Relaxed structures from a DFT study of the Σ89 (850)[001] symmetric tilt grain boundary in fcc Al

They can include metastable forms and reference structures, such as a clean host or a free molecule. Learned potentials proposed many of the starting structures, and made any amorphous part.

One form of the boundary (Al146), relaxed in r2SCAN:
146
Lattice="3.9947 0 0 -1.9973 18.8428 0 0 0 31.7653" pbc="T T T"
Al 0 5.613 0.158
Al 1.997 12.824 0.26
Al 1.997 1.155 0.571
Al 0 8.356 0.779
Al 1.997 15.558 0.944
Al 1.997 3.909 1.212
Al 0 11.116 1.332
Al 1.997 18.309 1.596
Al 1.997 6.665 1.864
Al 0 13.876 1.993
Al 0 2.208 2.275
Al 1.997 9.396 2.447
Al 0 16.614 2.652
Al 0 4.991 2.876
Al 1.997 12.19 2.961
Al 1.997 0.531 3.344
Al 0 7.703 3.593
Al 1.997 14.913 3.729
Al 1.997 3.28 3.948
Al 0 10.433 4.058
Al 1.997 17.69 4.31
Al 1.997 6.052 4.701
Al 0 13.255 4.788
Al 0 1.58 5.065
Al 1.997 8.676 5.316
Al 0 15.915 5.419
Al 0 4.355 5.511
Al 1.997 11.535 5.536
Al 0 18.821 6.17
Al 1.997 2.684 6.741
Al 0 6.896 6.802
Al 0 9.899 6.776
Al 1.997 14.097 6.798
Al 1.997 17.074 6.873
Al 0 1.112 8.142
Al 0 4.11 8.062
Al 1.997 11.408 8.054
Al 1.997 8.542 8.206
Al 0 15.761 8.213
Al 1.997 5.865 8.816
Al 0 13.102 8.793
Al 1.997 17.461 9.404
Al 1.997 2.978 9.535
Al 0 10.253 9.507
Al 0 7.504 9.923
Al 1.997 14.706 9.889
Al 1.997 0.328 10.186
Al 0 4.759 10.649
Al 1.997 11.989 10.62
Al 0 16.411 10.981
Al 1.997 9.181 11.099
Al 0 1.992 11.243
Al 0 13.667 11.597
Al 1.997 6.443 11.654
Al 1.997 18.126 12.028
Al 0 10.892 12.23
Al 1.997 3.695 12.319
Al 1.997 15.352 12.655
Al 0 8.125 12.757
Al 1.997 0.964 12.995
Al 1.997 12.6 13.311
Al 0 5.394 13.386
Al 0 17.056 13.704
Al 1.997 9.825 13.876
Al 0 2.644 14.036
Al 0 14.3 14.348
Al 1.997 7.083 14.455
Al 1.997 18.755 14.738
Al 0 11.531 14.975
Al 1.997 4.328 15.098
Al 1.997 15.996 15.404
Al 0 8.785 15.55
Al 1.997 1.599 15.77
Al 1.997 13.23 16.041
Al 0 6.018 16.143
Al 0 17.688 16.454
Al 1.997 10.487 16.662
Al 0 3.285 16.827
Al 0 14.934 17.095
Al 1.997 7.726 17.215
Al 0 0.534 17.479
Al 0 12.178 17.746
Al 1.997 4.966 17.875
Al 1.997 16.634 18.158
Al 0 9.447 18.329
Al 1.997 2.228 18.535
Al 0 6.653 18.844
Al 1.997 13.852 18.758
Al 0 18.312 19.226
Al 1.997 11.14 19.476
Al 0 3.929 19.612
Al 0 15.563 19.831
Al 1.997 8.41 19.941
Al 0 1.153 20.193
Al 0 12.79 20.583
Al 1.997 5.588 20.67
Al 1.997 17.263 20.948
Al 0 10.167 21.199
Al 1.997 2.928 21.301
Al 0 7.307 21.418
Al 1.997 14.488 21.394
Al 1.997 0.022 22.052
Al 0 16.159 22.624
Al 0 4.746 22.681
Al 1.997 8.943 22.658
Al 1.997 11.946 22.685
Al 0 1.769 22.755
Al 0 7.435 23.936
Al 1.997 14.732 23.944
Al 1.997 17.731 24.025
Al 1.997 3.082 24.095
Al 0 10.301 24.089
Al 1.997 5.741 24.676
Al 0 12.977 24.699
Al 0 1.382 25.286
Al 1.997 8.59 25.39
Al 0 15.865 25.417
Al 0 4.137 25.771
Al 1.997 11.339 25.805
Al 0 18.514 26.068
Al 0 6.854 26.503
Al 1.997 14.084 26.532
Al 1.997 2.431 26.863
Al 0 9.661 26.982
Al 1.997 16.851 27.126
Al 1.997 5.176 27.48
Al 0 12.4 27.536
Al 0 0.717 27.911
Al 1.997 7.951 28.112
Al 0 15.148 28.201
Al 0 3.491 28.538
Al 1.997 10.718 28.64
Al 0 17.878 28.878
Al 0 6.243 29.194
Al 1.997 13.449 29.269
Al 1.997 1.786 29.587
Al 0 9.018 29.759
Al 1.997 16.199 29.919
Al 1.997 4.543 30.23
Al 0 11.76 30.337
Al 0 0.088 30.62
Al 1.997 7.312 30.858
Al 0 14.515 30.981
Al 0 2.847 31.286
Al 1.997 10.058 31.433
Al 0 17.244 31.653

One form of the boundary (Al140), relaxed in r2SCAN:
140
Lattice="3.9947 0 0 -1.9973 18.8428 0 0 0 30.4921" pbc="T T T"
Al 0 12.706 0.043
Al 0 1.023 0.432
Al 1.997 8.231 0.463
Al 0 15.435 0.758
Al 0 3.792 1.025
Al 1.997 11.025 1
Al 0 18.184 1.478
Al 0 6.528 1.605
Al 1.997 13.728 1.808
Al 1.997 2.097 2.124
Al 0 9.301 2.07
Al 1.997 16.49 2.436
Al 1.997 4.867 2.747
Al 0 12.067 2.843
Al 0 0.393 3.22
Al 1.997 7.589 3.232
Al 0 14.703 3.52
Al 1.997 10.373 3.605
Al 0 3.205 3.761
Al 0 17.573 4.278
Al 0 5.976 4.476
Al 0 8.72 4.78
Al 1.997 1.432 4.906
Al 1.997 12.83 4.883
Al 1.997 15.807 5.004
Al 1.997 4.403 5.607
Al 1.997 9.986 6.121
Al 1.997 7.132 6.171
Al 0 2.661 6.338
Al 0 14.361 6.3
Al 1.997 18.528 6.266
Al 0 11.657 6.84
Al 0 8.673 7.52
Al 0 5.655 7.61
Al 1.997 15.975 7.552
Al 1.997 1.429 7.721
Al 1.997 13.208 7.959
Al 0 17.648 8.346
Al 1.997 10.443 8.671
Al 0 3.164 8.872
Al 1.997 7.514 9.023
Al 0 14.883 9.098
Al 0 0.421 9.432
Al 1.997 4.868 9.68
Al 0 12.123 9.651
Al 0 9.293 10.218
Al 1.997 16.578 10.183
Al 1.997 2.129 10.492
Al 0 6.533 10.737
Al 1.997 13.8 10.747
Al 0 18.244 11.172
Al 1.997 11.03 11.343
Al 0 3.833 11.531
Al 1.997 8.237 11.847
Al 0 15.498 11.835
Al 0 1.077 12.206
Al 0 12.734 12.412
Al 1.997 5.501 12.513
Al 1.997 17.187 12.909
Al 0 9.957 12.964
Al 1.997 2.77 13.241
Al 0 7.182 13.53
Al 1.997 14.433 13.506
Al 1.997 0.029 13.943
Al 1.997 11.67 14.079
Al 0 4.461 14.275
Al 1.997 8.888 14.603
Al 0 16.127 14.599
Al 0 1.712 14.964
Al 0 13.372 15.174
Al 1.997 6.137 15.29
Al 0 10.612 15.71
Al 1.997 17.819 15.678
Al 1.997 3.408 16.004
Al 0 7.818 16.246
Al 1.997 15.05 16.271
Al 1.997 0.658 16.724
Al 1.997 12.315 16.851
Al 0 5.114 17.054
Al 1.997 9.542 17.316
Al 0 16.745 17.37
Al 0 2.353 17.682
Al 0 13.975 17.993
Al 1.997 6.775 18.089
Al 0 11.254 18.478
Al 1.997 18.45 18.466
Al 1.997 4.14 18.766
Al 0 8.47 18.851
Al 1.997 15.638 19.007
Al 1.997 1.269 19.524
Al 1.997 12.866 19.722
Al 1.997 10.123 20.026
Al 0 6.013 20.129
Al 0 17.411 20.152
Al 0 3.036 20.25
Al 0 14.44 20.853
Al 0 8.857 21.367
Al 0 11.711 21.417
Al 0 0.315 21.512
Al 1.997 4.482 21.546
Al 1.997 16.182 21.585
Al 1.997 7.186 22.086
Al 0 2.868 22.798
Al 1.997 10.169 22.766
Al 1.997 13.188 22.856
Al 0 17.413 22.967
Al 0 5.634 23.205
Al 1.997 1.195 23.592
Al 0 8.4 23.917
Al 1.997 15.679 24.118
Al 1.997 3.96 24.344
Al 0 11.328 24.269
Al 1.997 18.422 24.678
Al 1.997 6.72 24.897
Al 0 13.975 24.926
Al 0 2.265 25.429
Al 1.997 9.55 25.464
Al 0 16.713 25.738
Al 0 5.043 25.993
Al 1.997 12.309 25.983
Al 1.997 0.598 26.418
Al 0 7.813 26.589
Al 1.997 15.01 26.777
Al 1.997 3.345 27.082
Al 0 10.606 27.093
Al 1.997 17.765 27.452
Al 1.997 6.109 27.658
Al 0 13.342 27.759
Al 0 1.655 28.155
Al 1.997 8.886 28.21
Al 0 16.073 28.487
Al 0 4.41 28.752
Al 1.997 11.661 28.776
Al 0 18.814 29.189
Al 0 7.173 29.325
Al 1.997 14.382 29.521
Al 1.997 2.716 29.845
Al 0 9.954 29.849
Al 1.997 17.131 30.21
Al 1.997 5.47 30.42

One form of the boundary (Al144), relaxed in r2SCAN:
144
Lattice="3.9947 0 0 -1.9973 18.8428 0 0 0 31.3382" pbc="T T T"
Al 0 1.502 0.135
Al 1.997 8.687 0.283
Al 0 15.852 0.564
Al 0 4.254 0.731
Al 1.997 11.421 0.944
Al 0 18.64 1.172
Al 0 7.001 1.361
Al 1.997 14.153 1.638
Al 1.997 2.556 1.82
Al 0 9.733 2.001
Al 1.997 16.921 2.222
Al 1.997 5.314 2.416
Al 0 12.47 2.691
Al 0 0.861 2.881
Al 1.997 8.042 3.073
Al 0 15.199 3.316
Al 0 3.614 3.5
Al 1.997 10.806 3.685
Al 0 18.009 3.842
Al 0 6.369 4.156
Al 1.997 13.509 4.44
Al 1.997 1.905 4.596
Al 0 9.106 4.758
Al 1.997 16.243 4.928
Al 1.997 4.688 5.144
Al 0 11.865 5.529
Al 0 0.24 5.664
Al 1.997 7.415 5.878
Al 0 14.484 6.171
Al 0 2.913 6.269
Al 1.997 10.176 6.333
Al 0 17.353 6.399
Al 0 5.817 6.991
Al 0 8.516 7.565
Al 1.997 12.71 7.641
Al 1.997 15.711 7.632
Al 1.997 1.088 7.653
Al 1.997 4.075 7.715
Al 1.997 9.937 8.892
Al 0 17.221 8.909
Al 1.997 6.937 8.972
Al 0 2.751 9.055
Al 0 14.357 9.057
Al 0 0.083 9.629
Al 0 11.683 9.665
Al 1.997 4.447 10.248
Al 0 8.803 10.369
Al 1.997 16.068 10.356
Al 1.997 1.688 10.724
Al 1.997 13.32 10.774
Al 0 6.157 11.026
Al 1.997 10.578 11.493
Al 0 17.81 11.464
Al 0 3.395 11.82
Al 0 14.996 11.945
Al 1.997 7.819 12.087
Al 0 0.648 12.429
Al 0 12.259 12.505
Al 1.997 5.112 12.872
Al 1.997 16.708 13.071
Al 0 9.519 13.166
Al 1.997 2.336 13.487
Al 1.997 13.939 13.606
Al 0 6.792 13.839
Al 0 18.42 14.14
Al 1.997 11.214 14.245
Al 0 4.043 14.545
Al 0 15.636 14.717
Al 1.997 8.471 14.884
Al 0 1.283 15.168
Al 0 12.897 15.312
Al 1.997 5.74 15.59
Al 1.997 17.341 15.804
Al 0 10.156 15.952
Al 1.997 2.99 16.233
Al 1.997 14.589 16.4
Al 0 7.422 16.613
Al 1.997 0.203 16.841
Al 1.997 11.841 17.031
Al 0 4.69 17.307
Al 0 16.287 17.489
Al 1.997 9.109 17.67
Al 0 1.922 17.891
Al 0 13.529 18.085
Al 1.997 6.372 18.361
Al 1.997 17.981 18.55
Al 0 10.8 18.742
Al 1.997 3.643 18.985
Al 1.997 15.229 19.169
Al 0 8.037 19.354
Al 1.997 0.834 19.511
Al 1.997 12.474 19.825
Al 0 5.333 20.109
Al 0 16.938 20.266
Al 1.997 9.736 20.428
Al 0 2.6 20.597
Al 0 14.155 20.813
Al 1.997 6.977 21.198
Al 1.997 18.603 21.333
Al 0 11.428 21.547
Al 1.997 4.359 21.84
Al 1.997 15.93 21.938
Al 0 8.666 22.002
Al 1.997 1.49 22.068
Al 1.997 13.026 22.66
Al 1.997 10.327 23.234
Al 0 3.132 23.301
Al 0 6.133 23.31
Al 0 17.755 23.322
Al 0 14.767 23.384
Al 1.997 1.622 24.578
Al 0 8.906 24.561
Al 0 11.906 24.641
Al 1.997 4.486 24.726
Al 1.997 16.092 24.724
Al 1.997 7.159 25.334
Al 1.997 18.76 25.298
Al 0 14.396 25.917
Al 0 2.774 26.025
Al 1.997 10.04 26.038
Al 0 5.523 26.443
Al 0 17.154 26.393
Al 1.997 12.686 26.695
Al 1.997 1.032 27.133
Al 0 8.265 27.162
Al 1.997 15.447 27.489
Al 1.997 3.847 27.614
Al 0 11.023 27.756
Al 1.997 18.195 28.098
Al 1.997 6.584 28.174
Al 0 13.73 28.542
Al 0 2.135 28.74
Al 1.997 9.324 28.835
Al 0 16.507 29.156
Al 0 4.904 29.275
Al 1.997 12.051 29.509
Al 1.997 0.423 29.809
Al 0 7.629 29.914
Al 1.997 14.8 30.214
Al 1.997 3.207 30.387
Al 0 10.371 30.553
Al 1.997 17.559 30.837
Al 1.997 5.946 30.981
Al 0 13.102 31.26

One form of the boundary (Al142), relaxed in r2SCAN:
142
Lattice="3.9947 0 0 -1.9973 18.8428 0 0 0 30.9441" pbc="T T T"
Al 0 1.399 0.12
Al 1.997 8.569 0.324
Al 0 15.745 0.446
Al 0 4.151 0.789
Al 1.997 11.323 0.885
Al 0 18.536 1.1
Al 0 6.873 1.44
Al 1.997 14.049 1.527
Al 1.997 2.46 1.838
Al 0 9.619 1.99
Al 1.997 16.813 2.11
Al 1.997 5.195 2.53
Al 0 12.366 2.607
Al 0 0.766 2.833
Al 1.997 7.91 3.126
Al 0 15.095 3.199
Al 0 3.529 3.543
Al 1.997 10.694 3.623
Al 0 17.909 3.734
Al 0 6.226 4.29
Al 1.997 13.412 4.337
Al 1.997 1.813 4.586
Al 0 8.954 4.751
Al 1.997 16.14 4.797
Al 1.997 4.571 5.399
Al 0 11.777 5.432
Al 0 0.126 5.567
Al 1.997 7.213 6.042
Al 0 14.404 6.061
Al 0 2.828 6.213
Al 1.997 10.084 6.229
Al 0 17.245 6.253
Al 1.997 1.039 7.5
Al 0 5.481 7.5
Al 0 8.502 7.5
Al 1.997 12.706 7.5
Al 1.997 15.684 7.5
Al 0 17.245 8.747
Al 0 2.828 8.787
Al 1.997 10.084 8.771
Al 0 14.404 8.939
Al 1.997 7.213 8.957
Al 0 0.126 9.433
Al 1.997 4.571 9.601
Al 0 11.777 9.567
Al 0 8.954 10.248
Al 1.997 16.14 10.203
Al 1.997 1.813 10.413
Al 0 6.226 10.71
Al 1.997 13.412 10.663
Al 0 17.909 11.266
Al 1.997 10.694 11.377
Al 0 3.529 11.457
Al 0 15.095 11.801
Al 1.997 7.91 11.874
Al 0 0.766 12.166
Al 0 12.366 12.393
Al 1.997 5.195 12.469
Al 1.997 16.813 12.889
Al 0 9.619 13.01
Al 1.997 2.46 13.161
Al 1.997 14.049 13.473
Al 0 6.873 13.56
Al 0 18.536 13.9
Al 1.997 11.323 14.115
Al 0 4.151 14.211
Al 0 15.745 14.554
Al 1.997 8.569 14.676
Al 0 1.399 14.879
Al 0 13.01 15.192
Al 1.997 5.833 15.28
Al 1.997 17.444 15.593
Al 0 10.273 15.796
Al 1.997 3.098 15.918
Al 1.997 14.692 16.261
Al 0 7.519 16.357
Al 1.997 0.307 16.572
Al 1.997 11.97 16.912
Al 0 4.794 16.999
Al 0 16.383 17.31
Al 1.997 9.224 17.462
Al 0 2.029 17.583
Al 0 13.648 18.002
Al 1.997 6.477 18.079
Al 1.997 18.077 18.305
Al 0 10.933 18.598
Al 1.997 3.748 18.671
Al 1.997 15.314 19.015
Al 0 8.149 19.095
Al 1.997 0.934 19.206
Al 0 5.431 19.809
Al 1.997 12.616 19.762
Al 0 17.03 20.058
Al 1.997 9.888 20.224
Al 0 2.703 20.269
Al 1.997 7.066 20.904
Al 0 14.272 20.871
Al 1.997 18.717 21.039
Al 1.997 4.439 21.533
Al 0 11.63 21.514
Al 1.997 1.598 21.725
Al 0 8.758 21.701
Al 1.997 16.015 21.685
Al 0 3.159 22.972
Al 0 6.137 22.972
Al 1.997 10.34 22.972
Al 1.997 13.362 22.972
Al 0 17.803 22.972
Al 1.997 1.598 24.219
Al 0 8.758 24.243
Al 1.997 16.015 24.259
Al 1.997 4.439 24.411
Al 0 11.63 24.429
Al 1.997 18.717 24.905
Al 1.997 7.066 25.04
Al 0 14.272 25.073
Al 0 2.703 25.675
Al 1.997 9.888 25.72
Al 0 17.03 25.886
Al 0 5.431 26.135
Al 1.997 12.616 26.182
Al 1.997 0.934 26.738
Al 0 8.149 26.849
Al 1.997 15.314 26.929
Al 1.997 3.748 27.273
Al 0 10.933 27.346
Al 1.997 18.077 27.638
Al 1.997 6.477 27.865
Al 0 13.648 27.942
Al 0 2.029 28.361
Al 1.997 9.224 28.482
Al 0 16.383 28.634
Al 0 4.794 28.945
Al 1.997 11.97 29.032
Al 1.997 0.307 29.372
Al 0 7.519 29.587
Al 1.997 14.692 29.683
Al 1.997 3.098 30.026
Al 0 10.273 30.148
Al 1.997 17.444 30.351
Al 1.997 5.833 30.664
Al 0 13.01 30.752

The cleaved cell (Al144), relaxed in r2SCAN with forces of up to 0.17 eV/Å left:
144
Lattice="3.9947 0 0 -1.9973 18.8428 0 0 0 44.3382" pbc="T T F"
Al 0 17.116 6.966
Al 1.998 9.941 7.184
Al 0 2.759 7.379
Al 0 14.442 7.58
Al 0 0.008 7.8
Al 1.998 7.261 7.804
Al 0 11.675 8
Al 1.998 4.492 8.205
Al 1.998 16.087 8.599
Al 0 8.906 8.82
Al 1.998 1.694 8.979
Al 1.998 13.342 9.172
Al 0 6.15 9.379
Al 0 17.8 9.62
Al 1.998 10.61 9.837
Al 0 3.404 10.025
Al 0 14.997 10.297
Al 1.998 7.809 10.514
Al 0 0.603 10.657
Al 0 12.255 10.863
Al 1.998 5.056 11.057
Al 1.998 16.691 11.312
Al 0 9.502 11.526
Al 1.998 2.307 11.696
Al 1.998 13.943 11.935
Al 0 6.747 12.133
Al 0 18.391 12.335
Al 1.998 11.201 12.554
Al 0 4.008 12.741
Al 0 15.644 12.985
Al 1.998 8.451 13.195
Al 0 1.254 13.369
Al 0 12.886 13.61
Al 1.998 5.696 13.83
Al 1.998 17.338 14.049
Al 0 10.152 14.271
Al 1.998 2.967 14.448
Al 1.998 14.593 14.692
Al 0 7.396 14.896
Al 1.998 0.193 15.069
Al 1.998 11.839 15.335
Al 0 4.663 15.547
Al 0 16.289 15.762
Al 1.998 9.105 15.958
Al 0 1.916 16.114
Al 0 13.536 16.366
Al 1.998 6.357 16.604
Al 1.998 17.988 16.786
Al 0 10.806 17.021
Al 1.998 3.633 17.21
Al 1.998 15.241 17.424
Al 0 8.028 17.611
Al 1.998 0.837 17.732
Al 1.998 12.482 18.072
Al 0 5.322 18.301
Al 0 16.952 18.484
Al 1.998 9.74 18.666
Al 0 2.598 18.809
Al 0 14.165 19.064
Al 1.998 6.975 19.403
Al 1.998 18.608 19.537
Al 0 11.429 19.798
Al 1.998 4.363 20.067
Al 0 8.662 20.242
Al 1.998 15.94 20.177
Al 1.998 1.489 20.293
Al 1.998 13.038 20.9
Al 0 3.125 21.536
Al 1.998 10.319 21.477
Al 0 6.135 21.559
Al 0 14.773 21.633
Al 0 17.762 21.555
Al 1.998 1.621 22.818
Al 0 8.896 22.808
Al 0 11.891 22.908
Al 1.998 4.478 22.978
Al 1.998 16.09 22.977
Al 1.998 7.158 23.603
Al 1.998 18.764 23.564
Al 0 14.394 24.171
Al 0 2.771 24.277
Al 1.998 10.044 24.29
Al 0 5.521 24.703
Al 0 17.157 24.653
Al 1.998 12.69 24.978
Al 1.998 1.031 25.383
Al 0 8.267 25.414
Al 1.998 15.452 25.745
Al 1.998 3.85 25.874
Al 0 11.029 26.017
Al 1.998 6.584 26.43
Al 1.998 18.191 26.362
Al 0 13.733 26.774
Al 0 2.125 26.978
Al 1.998 9.325 27.064
Al 0 16.512 27.386
Al 0 4.905 27.505
Al 1.998 12.051 27.732
Al 1.998 0.418 28.046
Al 0 7.631 28.14
Al 1.998 14.803 28.434
Al 1.998 3.191 28.597
Al 0 10.364 28.768
Al 1.998 17.55 29.07
Al 1.998 5.937 29.198
Al 0 13.1 29.467
Al 0 1.48 29.692
Al 1.998 8.681 29.847
Al 0 15.857 30.125
Al 0 4.243 30.274
Al 1.998 11.401 30.505
Al 0 18.603 30.777
Al 0 6.984 30.93
Al 1.998 14.156 31.174
Al 1.998 2.535 31.368
Al 0 9.723 31.581
Al 1.998 16.919 31.827
Al 1.998 5.283 31.977
Al 0 12.455 32.218
Al 0 0.828 32.433
Al 1.998 8.031 32.616
Al 0 15.216 32.847
Al 0 3.583 33.019
Al 1.998 10.769 33.276
Al 0 17.979 33.509
Al 0 6.336 33.658
Al 1.998 13.52 33.846
Al 1.998 1.887 34.052
Al 0 9.121 34.302
Al 1.998 16.334 34.531
Al 1.998 4.694 34.707
Al 0 11.858 34.974
Al 0 0.233 35.193
Al 1.998 7.42 35.345
Al 0 14.617 35.543
Al 0 2.981 35.738
Al 1.998 10.206 36.134
Al 0 17.404 36.363
Al 0 5.746 36.528
Al 1.998 12.97 36.549
Al 1.998 1.341 36.772
Al 0 8.481 36.955
Al 1.998 15.655 37.176
Al 1.998 4.02 37.372

The cleaved cell (Al144), relaxed in r2SCAN with forces of up to 0.16 eV/Å left:
144
Lattice="3.9947 0 0 -1.9973 18.8428 0 0 0 44.3382" pbc="T T F"
Al 1.998 15.389 6.484
Al 1.998 12.715 7.104
Al 0 17.099 7.332
Al 1.998 10.005 7.693
Al 0 2.785 7.88
Al 0 14.372 8.113
Al 0 0.047 8.319
Al 1.998 7.278 8.284
Al 1.998 4.507 8.711
Al 0 11.647 8.707
Al 1.998 16.113 9.132
Al 0 8.922 9.295
Al 1.998 1.713 9.479
Al 1.998 13.346 9.804
Al 0 6.17 9.872
Al 0 17.818 10.085
Al 1.998 10.583 10.416
Al 0 3.426 10.536
Al 0 15.024 10.821
Al 1.998 7.838 10.996
Al 0 0.631 11.152
Al 1.998 5.087 11.546
Al 0 12.271 11.455
Al 1.998 16.725 11.833
Al 0 9.524 12.044
Al 1.998 2.329 12.184
Al 1.998 13.98 12.503
Al 0 6.777 12.617
Al 0 18.411 12.833
Al 1.998 11.222 13.122
Al 0 4.03 13.248
Al 0 15.678 13.519
Al 1.998 8.475 13.711
Al 0 1.277 13.873
Al 0 12.915 14.175
Al 1.998 5.716 14.333
Al 1.998 17.363 14.565
Al 0 10.169 14.813
Al 1.998 2.988 14.95
Al 1.998 14.614 15.236
Al 0 7.416 15.399
Al 1.998 0.215 15.577
Al 1.998 11.865 15.885
Al 0 4.682 16.039
Al 0 16.306 16.283
Al 1.998 9.116 16.484
Al 0 1.927 16.62
Al 0 13.556 16.905
Al 1.998 6.365 17.108
Al 1.998 17.999 17.296
Al 0 10.818 17.553
Al 1.998 3.642 17.708
Al 1.998 15.252 17.952
Al 0 8.035 18.126
Al 1.998 0.845 18.238
Al 1.998 12.491 18.613
Al 0 5.328 18.801
Al 0 16.963 19.01
Al 1.998 9.744 19.197
Al 0 2.603 19.311
Al 0 14.173 19.6
Al 1.998 6.976 19.915
Al 1.998 18.617 20.044
Al 0 11.433 20.336
Al 1.998 4.369 20.566
Al 1.998 15.941 20.703
Al 1.998 1.5 20.796
Al 0 8.66 20.767
Al 1.998 13.033 21.445
Al 0 3.126 22.038
Al 1.998 10.322 22.007
Al 0 6.136 22.083
Al 0 17.771 22.068
Al 0 14.777 22.164
Al 1.998 1.61 23.318
Al 0 8.902 23.33
Al 0 11.902 23.431
Al 1.998 4.479 23.478
Al 1.998 16.095 23.51
Al 1.998 7.162 24.11
Al 1.998 18.756 24.08
Al 0 14.396 24.707
Al 0 2.768 24.774
Al 1.998 10.047 24.822
Al 0 5.531 25.205
Al 0 17.152 25.193
Al 1.998 12.688 25.509
Al 1.998 1.032 25.884
Al 0 8.268 25.928
Al 1.998 15.446 26.279
Al 1.998 3.846 26.369
Al 0 11.023 26.539
Al 1.998 6.588 26.932
Al 1.998 18.192 26.869
Al 0 13.725 27.311
Al 0 2.127 27.476
Al 1.998 9.323 27.588
Al 0 16.506 27.912
Al 0 4.898 28
Al 1.998 12.045 28.273
Al 1.998 0.413 28.543
Al 0 7.632 28.647
Al 1.998 14.792 28.981
Al 1.998 3.188 29.091
Al 0 10.368 29.304
Al 1.998 17.55 29.579
Al 1.998 5.942 29.698
Al 0 13.091 30.03
Al 0 1.474 30.189
Al 1.998 8.683 30.364
Al 0 15.844 30.661
Al 0 4.242 30.773
Al 1.998 11.405 31.069
Al 0 18.604 31.26
Al 0 6.983 31.421
Al 1.998 2.54 31.838
Al 1.998 14.142 31.751
Al 0 9.725 32.098
Al 1.998 16.907 32.337
Al 1.998 5.282 32.454
Al 0 12.461 32.806
Al 0 0.82 32.907
Al 1.998 8.027 33.094
Al 0 15.214 33.371
Al 0 3.572 33.503
Al 1.998 10.801 33.833
Al 0 17.974 33.949
Al 0 6.329 34.16
Al 1.998 1.885 34.529
Al 1.998 13.542 34.486
Al 0 9.099 34.788
Al 1.998 16.303 35.064
Al 1.998 4.666 35.199
Al 0 11.887 35.62
Al 0 0.202 35.652
Al 1.998 7.384 35.828
Al 0 14.656 36.076
Al 0 2.942 36.223
Al 1.998 10.111 36.572
Al 0 17.395 36.664
Al 0 5.701 37.022
Al 1.998 1.291 37.234
Al 0 8.433 37.441
Al 1.998 3.967 37.855
